Relaxed surfaces of Ti2MoIn (Fm-3m)

Miller indices refer to the conventional cell with roughly a = 6.5 Å. A slab's termination, or an adsorbate's site, needn't be the most stable one. Unless it was free, the lattice is the bulk crystal's, which may come from another functional.

A (110) slab (4 In, 4 Mo and 8 Ti atoms), relaxed in r2SCAN:
16
Lattice="4.5917 0 0 0 6.4937 0 0 0 21.5876" pbc="T T F"
In 0 3.247 7.157
Mo 0 0 7.461
Ti 2.296 1.529 7.464
Ti 2.296 4.964 7.464
Ti 0 1.578 9.523
Ti 0 4.916 9.523
Mo 2.296 3.247 9.572
In 2.296 0 9.856
In 0 3.247 11.732
Mo 0 0 12.015
Ti 2.296 1.669 12.065
Ti 2.296 4.825 12.065
Ti 0 1.717 14.124
Mo 2.296 3.247 14.126
Ti 0 4.776 14.124
In 2.296 0 14.43

A (110) slab with O added as an adsorbate (8 In, 8 Mo, 1 O and 16 Ti atoms), relaxed in r2SCAN with the first 16 atoms held:
33
Lattice="4.5917 6.4937 0 -4.5917 6.4937 0 0 0 21.5876" pbc="T T F"
In 0 3.247 5.907
In 0 9.741 5.907
Mo 0 0 6.211
Ti -2.296 4.964 6.214
Ti 2.296 4.964 6.214
Mo 0 6.494 6.211
Ti -2.296 8.023 6.214
Ti 2.296 8.023 6.214
Ti 0 1.578 8.273
Mo -2.296 3.247 8.322
Mo 2.296 3.247 8.322
Ti 0 4.916 8.273
Ti 0 8.072 8.273
Ti 0 11.409 8.273
In -2.296 6.494 8.606
In 2.296 6.494 8.606
In 0.037 3.247 10.52
In 0.005 9.74 10.496
Mo -0.012 6.516 10.743
Mo -0.012 12.965 10.743
Ti -2.271 4.822 10.793
Ti 2.293 4.844 10.816
Ti -2.298 8.143 10.816
Ti 2.321 8.166 10.794
Mo 2.089 3.247 12.839
Ti -0.031 1.713 12.901
Mo -2.18 3.247 12.872
Ti -0.031 4.781 12.902
Ti -0.015 8.236 12.963
Ti -0.014 11.244 12.963
In -2.32 6.473 13.147
In 2.272 6.514 13.147
O -0.694 9.74 13.902
